Relaxed surfaces of RuTi (Pm-3m)

Miller indices refer to the conventional cell with roughly a = 3.1 Å. A slab's termination, or an adsorbate's site, needn't be the most stable one. Unless it was free, the lattice is the bulk crystal's, which may come from another functional.

A (211) slab (12 Ru and 12 Ti atoms), relaxed in r2SCAN:
24
Lattice="4.3364 0 0 0 5.311 0 0 0 28.4699" pbc="T T F"
Ti 0 2.578 7.457
Ru 0 0.066 7.584
Ti 2.168 0.835 8.533
Ru 2.168 3.437 8.605
Ti 0 4.449 9.831
Ru 0 1.791 9.877
Ru 2.168 0.008 11.108
Ti 2.168 2.658 11.081
Ti 0 0.89 12.37
Ru 0 3.543 12.367
Ru 2.168 1.769 13.611
Ti 2.168 4.417 13.603
Ru 0 0.001 14.859
Ti 0 2.665 14.867
Ti 2.168 0.881 16.1
Ru 2.168 3.539 16.103
Ru 0 1.762 17.361
Ti 0 4.423 17.389
Ti 2.168 2.632 18.639
Ru 2.168 5.29 18.592
Ti 0 0.936 19.937
Ru 0 3.645 19.864
Ru 2.168 1.705 20.886
Ti 2.168 4.504 21.013

A (110) slab (7 Ru and 7 Ti atoms), relaxed in r2SCAN:
14
Lattice="3.0663 0 0 0 4.3364 0 0 0 27.7092" pbc="T T F"
Ti 1.533 2.168 7.347
Ru 0 0 7.501
Ti 1.533 0 9.494
Ru 0 2.168 9.534
Ru 0 0 11.7
Ti 1.533 2.168 11.685
Ti 1.533 0 13.855
Ru 0 2.168 13.855
Ru 0 0 16.009
Ti 1.533 2.168 16.025
Ti 1.533 0 18.215
Ru 0 2.168 18.175
Ru 0 0 20.208
Ti 1.533 2.168 20.362

A (310) slab (15 Ru and 15 Ti atoms), relaxed in r2SCAN:
30
Lattice="3.0663 0 0 0 9.6965 0 0 0 28.2751" pbc="T T F"
Ti 1.533 5.005 7.471
Ru 0 0.014 7.578
Ti 1.533 1.848 8.275
Ru 0 6.657 8.342
Ru 0 3.854 9.248
Ti 1.533 8.699 9.245
Ru 0 0.975 10.262
Ti 1.533 5.822 10.284
Ti 1.533 2.904 11.206
Ru 0 7.764 11.248
Ru 0 4.843 12.207
Ti 1.533 9.693 12.194
Ru 0 1.94 13.156
Ti 1.533 6.79 13.177
Ti 1.533 3.879 14.138
Ru 0 8.727 14.138
Ti 1.533 0.968 15.098
Ru 0 5.818 15.119
Ru 0 2.915 16.068
Ti 1.533 7.761 16.081
Ru 0 9.69 17.027
Ti 1.533 4.853 17.069
Ti 1.533 1.936 17.991
Ru 0 6.782 18.013
Ru 0 3.903 19.028
Ti 1.533 8.755 19.03
Ru 0 1.1 19.933
Ti 1.533 5.909 20
Ru 0 7.743 20.697
Ti 1.533 2.752 20.804

A (311) slab (30 Ru and 30 Ti atoms), relaxed in r2SCAN:
60
Lattice="4.3364 0 0 0 14.3822 0 0 0 28.5678" pbc="T T F"
Ti 0 13.11 7.495
Ru 2.168 8.585 8.033
Ru 0 1.328 8.067
Ti 2.168 11.018 8.34
Ti 0 3.862 8.355
Ru 2.168 13.593 8.694
Ru 0 6.453 8.94
Ti 2.168 1.927 9.108
Ti 0 9.097 9.116
Ru 0 11.751 9.619
Ru 2.168 4.506 9.666
Ti 0 0.038 10.115
Ti 2.168 7.162 10.071
Ru 0 2.641 10.615
Ru 2.168 9.816 10.608
Ti 0 5.254 11.039
Ti 2.168 12.435 11.045
Ru 2.168 0.661 11.51
Ru 0 7.867 11.536
Ti 2.168 3.276 11.948
Ti 0 10.448 11.956
Ru 0 13.066 12.429
Ru 2.168 5.89 12.456
Ti 0 1.312 12.903
Ti 2.168 8.49 12.893
Ru 0 3.924 13.376
Ru 2.168 11.112 13.357
Ti 0 6.54 13.837
Ti 2.168 13.732 13.826
Ru 2.168 1.961 14.284
Ru 0 9.152 14.284
Ti 2.168 4.572 14.741
Ti 0 11.765 14.731
Ru 0 -0.001 15.192
Ru 2.168 7.192 15.211
Ti 0 2.61 15.665
Ti 2.168 9.814 15.675
Ru 0 5.238 16.139
Ru 2.168 12.415 16.112
Ti 2.168 0.646 16.62
Ti 0 7.856 16.612
Ru 0 10.437 17.032
Ru 2.168 3.261 17.057
Ti 2.168 5.87 17.523
Ti 0 13.051 17.529
Ru 0 1.281 17.953
Ru 2.168 8.488 17.959
Ti 0 3.884 18.452
Ti 2.168 11.143 18.497
Ru 0 6.554 18.949
Ru 2.168 13.798 18.902
Ti 2.168 1.995 19.46
Ti 0 9.208 19.452
Ru 0 11.851 19.628
Ru 2.168 4.711 19.874
Ti 0 0.06 20.213
Ti 2.168 7.287 20.228
Ru 0 2.594 20.501
Ru 2.168 9.72 20.534
Ti 0 5.195 21.073

A (210) slab (22 Ru and 22 Ti atoms), relaxed in r2SCAN:
44
Lattice="6.1326 0 0 0 6.8564 0 0 0 29.7842" pbc="T T F"
Ru 0 0.094 7.624
Ti 1.484 2.071 8.104
Ti 4.649 2.071 8.104
Ru 0 3.974 8.788
Ru 3.066 3.998 8.831
Ti 1.541 6.138 9.331
Ti 4.592 6.138 9.331
Ru 3.066 1.318 10.091
Ru 0 1.358 10.142
Ti 1.54 3.436 10.767
Ti 4.592 3.436 10.767
Ru 0 5.492 11.456
Ru 3.066 5.493 11.48
Ti 1.534 0.677 12.142
Ti 4.598 0.677 12.142
Ru 0 2.741 12.849
Ru 3.066 2.739 12.847
Ti 1.535 4.799 13.516
Ti 4.598 4.799 13.516
Ru 3.066 -0.001 14.212
Ru 0 6.852 14.204
Ti 1.533 2.057 14.892
Ti 4.599 2.057 14.892
Ru 0 4.114 15.572
Ru 3.066 4.118 15.58
Ti 1.531 6.172 16.268
Ti 4.601 6.172 16.268
Ru 0 1.375 16.937
Ru 3.066 1.373 16.935
Ti 1.532 3.437 17.642
Ti 4.6 3.437 17.642
Ru 0 5.478 18.304
Ru 3.066 5.478 18.328
Ti 1.526 0.678 19.017
Ti 4.606 0.678 19.017
Ru 3.066 2.756 19.642
Ru 0 2.795 19.693
Ti 1.525 4.833 20.453
Ti 4.607 4.833 20.453
Ru 0 0.116 20.953
Ru 3.066 0.139 20.996
Ti 1.582 2.042 21.68
Ti 4.55 2.042 21.68
Ru 3.066 4.02 22.16

A (320) slab (30 Ru and 30 Ti atoms), relaxed in r2SCAN:
60
Lattice="6.1326 0 0 0 11.0557 0 0 0 27.4566" pbc="T T F"
Ru 0 0.177 7.587
Ti 1.491 2.188 7.854
Ti 4.642 2.188 7.854
Ru 0 4.187 8.367
Ru 3.066 4.204 8.363
Ti 1.533 6.362 8.607
Ti 4.599 6.362 8.607
Ru 0 8.393 9.127
Ru 3.066 8.403 9.161
Ti 1.532 10.589 9.379
Ti 4.601 10.589 9.379
Ru 3.066 1.654 9.898
Ru 0 1.691 9.954
Ti 1.539 3.832 10.341
Ti 4.593 3.832 10.341
Ru 0 5.949 10.774
Ru 3.066 5.953 10.789
Ti 1.534 8.091 11.134
Ti 4.599 8.091 11.134
Ru 0 10.21 11.586
Ru 3.066 10.209 11.605
Ti 1.534 1.253 12.018
Ti 4.598 1.253 12.018
Ru 0 3.396 12.476
Ru 3.066 3.391 12.469
Ti 1.533 5.54 12.885
Ti 4.599 5.54 12.885
Ru 0 7.661 13.305
Ru 3.066 7.663 13.317
Ti 1.533 9.78 13.728
Ti 4.599 9.78 13.728
Ru 0 0.841 14.14
Ru 3.066 0.843 14.152
Ti 1.533 2.964 14.571
Ti 4.6 2.964 14.571
Ru 0 5.113 14.987
Ru 3.066 5.108 14.981
Ti 1.532 7.251 15.439
Ti 4.6 7.251 15.439
Ru 3.066 9.35 15.87
Ru 0 9.351 15.852
Ti 1.532 0.414 16.323
Ti 4.6 0.414 16.323
Ru 0 2.552 16.668
Ru 3.066 2.555 16.682
Ti 1.527 4.672 17.115
Ti 4.605 4.672 17.115
Ru 3.066 6.813 17.503
Ru 0 6.85 17.559
Ti 1.535 8.971 18.078
Ti 4.598 8.971 18.078
Ru 0 0.102 18.296
Ru 3.066 0.111 18.33
Ti 1.533 2.142 18.849
Ti 4.6 2.142 18.849
Ru 0 4.3 19.093
Ru 3.066 4.318 19.089
Ti 1.575 6.316 19.603
Ti 4.557 6.316 19.603
Ru 3.066 8.327 19.869

A (320) slab (15 Ru and 15 Ti atoms), relaxed in r2SCAN with the first 12 atoms held:
30
Lattice="3.0663 0 0 0 11.0557 0 0 0 27.0313" pbc="T T F"
Ru 0 7.654 11.177
Ti 1.533 9.78 11.602
Ru 0 0.85 12.027
Ti 1.533 2.977 12.453
Ru 0 5.103 12.878
Ti 1.533 7.229 13.303
Ru 0 9.355 13.728
Ti 1.533 0.425 14.153
Ru 0 2.551 14.579
Ti 1.533 4.677 15.004
Ru 0 6.803 15.429
Ti 1.533 8.93 15.854
Ti 1.533 10.854 7.438
Ru 0 1.663 7.924
Ti 1.533 3.83 8.176
Ru 0 5.884 8.765
Ti 1.533 8.003 9.007
Ru 0 10.159 9.431
Ti 1.533 1.287 9.934
Ru 0 3.394 10.349
Ti 1.533 5.525 10.737
Ru 0 11.052 16.242
Ti 1.533 2.121 16.726
Ru 0 4.261 17.08
Ti 1.533 6.427 17.629
Ru 0 8.619 17.888
Ti 1.533 10.622 18.423
Ru 0 1.699 18.666
Ti 1.533 3.826 19.229
Ru 0 5.757 19.476
